Relaxed structures: P-4m2 AlInAs2(100) [zincblende (110)] on P21/c Ba3As14(010)

3 cells of AlInAs2(100) on 1 of Ba3As14(010), with [011] along [100]; the film is strained by −1.0% and −4.6% in the plane and +2.3% along its normal. The learned potential PET-MAD placed the film on the substrate, for up to three pairs of terminations. DFT then relaxed up to 6 Å on each side of the interface, with the rest of the substrate held and the rest of the film rigid, and the same atoms of each slab alone.

The interface (18 Al, 92 As, 12 Ba and 18 In atoms), relaxed in r2SCAN+rVV10:
140
Lattice="6.8782 0 0 -0.0321 10.0673 0 0 0 67.2" pbc="T T F"
As 1.077 8.619 7.111
As 2.746 7.128 8.059
As 1.454 5.113 8.49
As 6.264 8.39 8.734
Ba 1.793 0.874 9.267
As 6.52 6.113 9.656
As 2.905 8.13 10.305
As 6.079 1.896 11.006
As 0.6 8.009 10.958
Ba 3.466 5.042 11.133
As 3.862 1.777 11.848
As 0.4 3.762 12.132
As 0.667 1.395 12.985
Ba 4.742 8.783 13.166
As 5.676 4.774 13.584
As 4.279 2.815 14.021
As 2.549 6.353 14.066
As 6.004 1.319 14.836
As 0.823 7.849 14.88
As 2.221 9.808 15.317
Ba 1.319 3.749 15.735
As 4.092 6.428 15.917
As 3.797 8.79 16.793
As 0.427 6.801 17.054
As 4.18 3.163 17.822
Ba 0 0 17.871
As 2.666 6.904 17.92
As 6.419 3.266 18.688
As 3.049 1.278 18.949
As 2.754 3.639 19.825
Ba 5.527 6.318 20.007
As 4.625 0.26 20.425
As 6.023 2.218 20.862
As 0.842 8.748 20.906
As 4.297 3.714 21.676
As 2.567 7.252 21.721
As 1.17 5.293 22.158
Ba 2.104 1.285 22.576
As 6.177 8.673 22.758
As 6.472 6.311 23.633
As 2.964 8.3 23.895
As 6.121 1.871 24.662
Ba 3.423 5.034 24.712
As 0.725 8.197 24.761
As 3.882 1.768 25.529
As 0.374 3.756 25.79
As 0.669 1.394 26.666
Ba 4.742 8.783 26.848
As 5.676 4.774 27.265
As 4.279 2.815 27.703
As 2.549 6.353 27.747
As 6.004 1.319 28.517
As 0.823 7.849 28.561
As 2.221 9.808 28.999
Ba 1.274 3.801 29.428
As 4.069 6.333 29.595
As 3.808 8.698 30.448
As 0.379 6.94 30.738
As 3.768 2.287 31.385
As 2.592 6.851 31.554
Ba 6.757 0.281 31.802
As 5.808 3.535 31.878
As 3.144 0.324 32.919
As 2.174 2.606 33.23
Ba 5.294 6.433 33.34
As 5.79 2.958 34.249
As 4.75 9.477 34.407
As 3.584 3.929 34.706
As 1.351 9.705 36.143
As 6.113 6.348 36.419
Al 3.732 0.228 36.456
Al 6.11 3.941 36.65
As 3.942 2.74 36.777
Al 1.258 7.477 36.99
In 0.44 0.411 38.467
In 5.04 7.234 38.64
As 4.78 9.807 38.637
As 0.25 3.009 38.67
In 2.648 3.864 38.74
As 2.577 6.448 38.737
As 1.505 9.638 40.725
Al 3.803 0.431 40.771
As 3.875 2.883 40.801
Al 6.115 3.797 40.778
As 6.159 6.244 40.775
Al 1.509 7.199 40.823
In 0.394 0.459 42.902
As 0.225 3.048 42.9
In 2.676 3.815 42.902
As 2.507 6.404 42.9
In 4.958 7.17 42.902
As 4.789 9.759 42.9
Al 3.816 0.441 45.017
As 3.863 2.88 45.018
Al 6.098 3.796 45.017
As 6.145 6.236 45.018
Al 1.502 7.152 45.017
As 1.549 9.592 45.018
In 0.394 0.459 47.135
As 0.225 3.048 47.134
In 2.676 3.815 47.135
As 2.507 6.404 47.134
In 4.958 7.17 47.135
As 4.789 9.759 47.134
Al 3.816 0.441 49.25
As 3.863 2.88 49.252
Al 6.098 3.796 49.25
As 6.145 6.236 49.252
Al 1.502 7.152 49.25
As 1.549 9.592 49.252
In 0.394 0.459 51.368
As 0.225 3.048 51.367
In 2.676 3.815 51.368
As 2.507 6.404 51.367
In 4.958 7.17 51.368
As 4.789 9.759 51.367
Al 3.816 0.441 53.483
As 3.863 2.88 53.485
Al 6.098 3.796 53.483
As 6.145 6.236 53.485
Al 1.502 7.152 53.483
As 1.549 9.592 53.485
In 0.385 0.479 55.57
As 0.206 3.07 55.615
In 2.667 3.834 55.57
As 2.488 6.426 55.615
In 4.949 7.19 55.57
As 4.77 9.781 55.615
As 3.854 2.881 57.695
As 6.136 6.237 57.695
As 1.54 9.593 57.695
Al 3.813 0.434 57.785
Al 6.095 3.79 57.785
Al 1.499 7.146 57.785
In 0.036 0.725 59.366
In 2.318 4.081 59.366
In 4.6 7.436 59.366
As 0.02 3.194 60.033
As 2.302 6.549 60.033
As 4.584 9.905 60.033

The strained slab of P-4m2 AlInAs2(100) [zincblende (110)] alone (18 Al, 36 As and 18 In atoms), relaxed in r2SCAN+rVV10:
72
Lattice="6.8782 0 0 -0.0321 10.0673 0 0 0 38.4" pbc="T T F"
As 3.66 2.923 7.283
As 5.942 6.279 7.283
As 1.346 9.634 7.283
Al 3.41 0.629 8.07
Al 5.692 3.985 8.07
Al 1.096 7.34 8.07
In 0.355 0.384 9.589
In 2.637 3.74 9.589
In 4.919 7.095 9.589
As 0.173 2.979 9.804
As 2.456 6.335 9.804
As 4.738 9.691 9.804
As 3.764 2.856 11.812
As 6.046 6.212 11.812
As 1.45 9.568 11.812
Al 3.734 0.406 11.89
Al 6.016 3.761 11.89
Al 1.419 7.117 11.89
In 0.323 0.407 13.974
As 0.154 2.996 13.972
In 2.605 3.763 13.974
As 2.436 6.352 13.972
In 4.887 7.118 13.974
As 4.718 9.708 13.972
Al 3.745 0.389 16.089
As 3.792 2.828 16.09
Al 6.027 3.744 16.089
As 6.074 6.184 16.09
Al 1.431 7.1 16.089
As 1.478 9.54 16.09
In 0.323 0.407 18.207
As 0.154 2.996 18.205
In 2.605 3.763 18.207
As 2.436 6.352 18.205
In 4.887 7.118 18.207
As 4.718 9.708 18.205
Al 3.745 0.389 20.322
As 3.792 2.828 20.323
Al 6.027 3.744 20.322
As 6.074 6.184 20.323
Al 1.431 7.1 20.322
As 1.478 9.54 20.323
In 0.323 0.407 22.44
As 0.154 2.996 22.439
In 2.605 3.763 22.44
As 2.436 6.352 22.439
In 4.887 7.118 22.44
As 4.718 9.708 22.439
Al 3.745 0.389 24.555
As 3.792 2.828 24.556
Al 6.027 3.744 24.555
As 6.074 6.184 24.556
Al 1.431 7.1 24.555
As 1.478 9.54 24.556
In 0.314 0.427 26.641
In 2.596 3.782 26.641
In 4.878 7.138 26.641
As 0.135 3.018 26.687
As 2.417 6.374 26.687
As 4.699 9.729 26.687
As 3.783 2.829 28.767
As 6.065 6.185 28.767
As 1.469 9.541 28.767
Al 3.742 0.383 28.856
Al 6.024 3.738 28.856
Al 1.428 7.094 28.856
In 6.843 0.673 30.438
In 2.247 4.029 30.438
In 4.529 7.385 30.438
As 6.828 3.142 31.105
As 2.231 6.497 31.105
As 4.513 9.853 31.105

The interface (18 Al, 92 As, 12 Ba and 18 In atoms), relaxed in r2SCAN+rVV10:
140
Lattice="6.8782 0 0 -0.0321 10.0673 0 0 0 67.2" pbc="T T F"
As 1.077 8.619 6.974
As 2.746 7.128 7.922
As 1.454 5.113 8.354
As 6.264 8.39 8.597
Ba 1.793 0.874 9.13
As 6.52 6.113 9.519
As 2.905 8.13 10.168
As 0.6 8.009 10.821
As 6.079 1.896 10.869
Ba 3.466 5.042 10.996
As 3.862 1.777 11.711
As 0.4 3.762 11.995
As 0.667 1.395 12.848
Ba 4.742 8.783 13.029
As 5.676 4.774 13.447
As 4.279 2.815 13.884
As 2.549 6.353 13.929
As 6.004 1.319 14.699
As 0.823 7.849 14.743
As 2.221 9.808 15.18
Ba 1.319 3.749 15.598
As 4.092 6.428 15.78
As 3.797 8.79 16.656
As 0.427 6.801 16.917
Ba 0 0 17.734
As 4.18 3.163 17.685
As 2.666 6.904 17.784
As 6.419 3.266 18.551
As 3.049 1.278 18.812
As 2.754 3.639 19.688
Ba 5.527 6.318 19.87
As 4.625 0.26 20.288
As 6.023 2.218 20.725
As 0.842 8.748 20.77
As 4.297 3.714 21.539
As 2.567 7.252 21.584
As 1.17 5.293 22.021
Ba 2.104 1.285 22.439
As 6.177 8.673 22.621
As 6.472 6.311 23.496
As 2.964 8.3 23.758
As 6.121 1.871 24.525
Ba 3.423 5.034 24.575
As 0.725 8.197 24.624
As 3.882 1.768 25.392
As 0.374 3.756 25.653
As 0.669 1.394 26.529
Ba 4.742 8.783 26.711
As 5.676 4.774 27.128
As 4.279 2.815 27.566
As 2.549 6.353 27.61
As 6.004 1.319 28.38
As 0.823 7.849 28.425
As 2.221 9.808 28.862
Ba 1.255 3.81 29.284
As 4.086 6.347 29.443
As 3.823 8.713 30.297
As 0.418 6.921 30.62
As 3.672 2.348 31.369
As 2.646 6.857 31.427
Ba 6.779 0.228 31.557
As 5.809 3.447 31.793
As 3.127 0.312 32.792
Ba 5.387 6.307 33.285
As 2.206 2.552 33.35
As 5.86 2.827 34.141
As 4.792 9.361 34.127
As 3.7 3.855 34.768
As 1.416 9.992 36.293
In 4.03 0.221 36.432
As 6.075 6.541 36.453
In 6.49 4.003 36.58
As 4.149 2.83 36.913
In 1.523 7.523 36.879
Al 0.684 0.407 38.56
As 0.73 2.867 38.632
As 2.984 6.261 38.612
As 5.257 9.588 38.626
Al 5.245 7.156 38.672
Al 2.92 3.821 38.763
In 4.097 0.433 40.745
In 6.405 3.806 40.747
As 1.593 9.776 40.749
As 3.953 3.031 40.816
As 6.22 6.387 40.783
In 1.795 7.189 40.77
Al 0.642 0.445 42.884
As 0.689 2.885 42.885
Al 2.924 3.801 42.884
As 2.971 6.241 42.885
Al 5.206 7.157 42.884
As 5.253 9.597 42.885
In 4.098 0.464 45.002
As 3.929 3.053 45.001
In 6.38 3.819 45.002
As 6.211 6.409 45.001
In 1.784 7.175 45.002
As 1.615 9.764 45.001
Al 0.642 0.445 47.117
As 0.689 2.885 47.118
Al 2.924 3.801 47.117
As 2.971 6.241 47.118
Al 5.206 7.157 47.117
As 5.253 9.597 47.118
In 4.098 0.464 49.235
As 3.929 3.053 49.234
In 6.38 3.819 49.235
As 6.211 6.409 49.234
In 1.784 7.175 49.235
As 1.615 9.764 49.234
Al 0.642 0.445 51.35
As 0.689 2.885 51.352
Al 2.924 3.801 51.35
As 2.971 6.241 51.352
Al 5.206 7.157 51.35
As 5.253 9.597 51.352
In 4.098 0.464 53.469
As 3.929 3.053 53.467
In 6.38 3.819 53.469
As 6.211 6.409 53.467
In 1.784 7.175 53.469
As 1.615 9.764 53.467
Al 0.628 0.463 55.548
Al 2.91 3.819 55.548
Al 5.192 7.175 55.548
As 0.665 2.911 55.62
As 2.947 6.266 55.62
As 5.229 9.622 55.62
As 3.949 3.041 57.628
As 6.231 6.396 57.628
As 1.635 9.752 57.628
In 4.129 0.442 57.844
In 6.411 3.798 57.844
In 1.815 7.154 57.844
Al 0.307 0.685 59.358
Al 2.589 4.041 59.358
Al 4.872 7.397 59.358
As 0.563 2.976 60.145
As 2.845 6.332 60.145
As 5.127 9.688 60.145

The strained slab of P-4m2 AlInAs2(100) [zincblende (110)] alone (18 Al, 36 As and 18 In atoms), relaxed in r2SCAN+rVV10:
72
Lattice="6.8782 0 0 -0.0321 10.0673 0 0 0 38.4" pbc="T T F"
As 3.678 3.068 7.295
As 5.96 6.423 7.296
As 1.365 9.78 7.295
In 3.693 0.599 7.961
In 5.974 3.955 7.961
In 1.379 7.311 7.961
Al 0.593 0.309 9.543
Al 2.874 3.665 9.543
Al 5.156 7.021 9.543
As 0.633 2.756 9.632
As 2.915 6.112 9.632
As 5.198 9.467 9.633
As 3.864 2.945 11.713
As 6.146 6.3 11.712
As 1.55 9.656 11.713
In 4.043 0.353 11.759
In 6.325 3.708 11.759
In 1.729 7.064 11.759
Al 0.595 0.316 13.843
As 0.642 2.755 13.845
Al 2.877 3.671 13.843
As 2.924 6.111 13.845
Al 5.159 7.027 13.843
As 5.207 9.467 13.845
In 4.051 0.334 15.962
As 3.882 2.923 15.96
In 6.333 3.689 15.962
As 6.164 6.279 15.96
In 1.737 7.045 15.962
As 1.568 9.634 15.96
Al 0.595 0.316 18.077
As 0.642 2.755 18.078
Al 2.877 3.671 18.077
As 2.924 6.111 18.078
Al 5.159 7.027 18.077
As 5.207 9.467 18.078
In 4.051 0.334 20.195
As 3.882 2.923 20.193
In 6.333 3.689 20.195
As 6.164 6.279 20.193
In 1.737 7.045 20.195
As 1.568 9.634 20.193
Al 0.595 0.316 22.31
As 0.642 2.755 22.311
Al 2.877 3.671 22.31
As 2.924 6.111 22.311
Al 5.159 7.027 22.31
As 5.207 9.467 22.311
In 4.051 0.334 24.428
As 3.882 2.923 24.427
In 6.333 3.689 24.428
As 6.164 6.279 24.427
In 1.737 7.045 24.428
As 1.568 9.634 24.427
Al 0.581 0.334 26.507
Al 2.863 3.689 26.507
Al 5.145 7.045 26.507
As 0.618 2.781 26.58
As 2.9 6.137 26.58
As 5.182 9.492 26.58
As 3.902 2.911 28.587
As 6.184 6.266 28.587
As 1.588 9.622 28.587
In 4.082 0.313 28.803
In 6.365 3.668 28.803
In 1.768 7.024 28.803
Al 0.261 0.556 30.318
Al 2.543 3.911 30.318
Al 4.825 7.267 30.318
As 0.516 2.846 31.105
As 2.798 6.202 31.105
As 5.08 9.558 31.105
